Relaxed structures: Ibam SiS2(010) on Cmcm Sr3Sn2O7(100)

1 cell of SiS2(010) on 1 of Sr3Sn2O7(100), with [100] along [001]; the film is strained by +4.8% and +2.3% in the plane and −4.3% along its normal. The learned potential PET-MAD placed the film on the substrate, for up to three pairs of terminations. DFT then relaxed up to 6 Å on each side of the interface, with the rest of the substrate held and the rest of the film rigid, and the same atoms of each slab alone.

The interface (28 O, 16 S, 8 Si, 8 Sn and 12 Sr atoms), relaxed in r2SCAN+rVV10:
72
Lattice="5.7091 0 0 0 5.7909 0 0 0 50.4" pbc="T T F"
O 1.438 1.78 6.518
O 4.27 4.007 6.518
Sr 4.271 1.554 6.738
Sr 1.43 4.234 6.74
O 5.701 0.005 8.262
O 2.845 5.782 8.275
Sn 1.426 1.437 8.516
Sn 4.282 4.35 8.517
O 0.005 2.9 8.826
O 2.86 2.887 8.834
O 1.421 1.052 10.536
Sr 4.281 1.466 10.547
Sr 1.431 4.325 10.545
O 4.282 4.738 10.536
O 0 2.896 12.257
O 2.854 2.896 12.257
Sn 1.427 1.442 12.552
Sn 4.282 4.349 12.552
O 0 0 12.795
O 2.854 0 12.795
Sr 4.282 1.51 14.367
Sr 1.427 4.281 14.367
O 1.427 1.758 14.579
O 4.282 4.033 14.579
O 4.282 1.137 16.751
O 1.427 4.654 16.751
Sr 1.427 1.386 16.962
Sr 4.282 4.405 16.962
O 0 2.896 18.535
O 2.854 2.896 18.535
Sn 4.282 1.453 18.777
Sn 1.427 4.338 18.777
O 0 0 19.073
O 2.854 0 19.073
Sr 1.488 1.442 20.783
O 4.217 1.82 20.8
O 1.365 3.972 20.8
Sr 4.341 4.35 20.784
O 0.175 0.214 22.548
O 3.029 5.579 22.553
Sn 4.236 1.46 22.827
Sn 1.38 4.333 22.827
O 2.579 2.659 23.027
O 5.433 3.135 23.024
Sr 1.23 1.338 24.633
Sr 4.082 4.455 24.633
O 4.348 1.144 24.836
O 1.486 4.649 24.836
S 1.655 1.497 27.873
S 4.042 4.386 27.89
Si 2.839 0.045 28.935
Si 2.84 2.942 28.945
S 3.994 1.491 30.035
S 1.672 4.392 30.023
S 1.145 1.507 32.435
S 4.513 4.401 32.435
Si 5.681 0.059 33.516
Si 5.686 2.954 33.517
S 4.511 1.509 34.596
S 1.141 4.405 34.6
S 1.658 1.506 36.979
S 3.999 4.402 36.979
Si 2.831 0.059 38.061
Si 2.827 2.955 38.06
S 3.995 1.51 39.143
S 1.656 4.404 39.139
S 1.121 1.506 41.625
S 4.535 4.401 41.623
Si 5.679 0.058 42.731
Si 5.682 2.952 42.731
S 4.549 1.506 43.853
S 1.104 4.402 43.853

The strained slab of Ibam SiS2(010) alone (16 S and 8 Si atoms), relaxed in r2SCAN+rVV10:
24
Lattice="5.7091 0 0 0 5.7909 0 0 0 30.24" pbc="T T F"
S 1.684 1.519 7.058
S 3.95 4.414 7.058
Si 2.816 0.07 8.179
Si 2.818 2.964 8.179
S 3.966 1.518 9.286
S 1.668 4.413 9.284
S 1.133 1.525 11.764
S 4.501 4.419 11.765
Si 5.67 0.077 12.845
Si 5.674 2.972 12.846
S 4.499 1.527 13.925
S 1.129 4.423 13.929
S 1.647 1.524 16.308
S 3.987 4.42 16.308
Si 2.819 0.077 17.39
Si 2.815 2.973 17.389
S 3.984 1.528 18.473
S 1.645 4.422 18.468
S 1.11 1.524 20.954
S 4.523 4.419 20.953
Si 5.668 0.076 22.06
Si 5.67 2.97 22.061
S 4.537 1.524 23.182
S 1.092 4.42 23.182
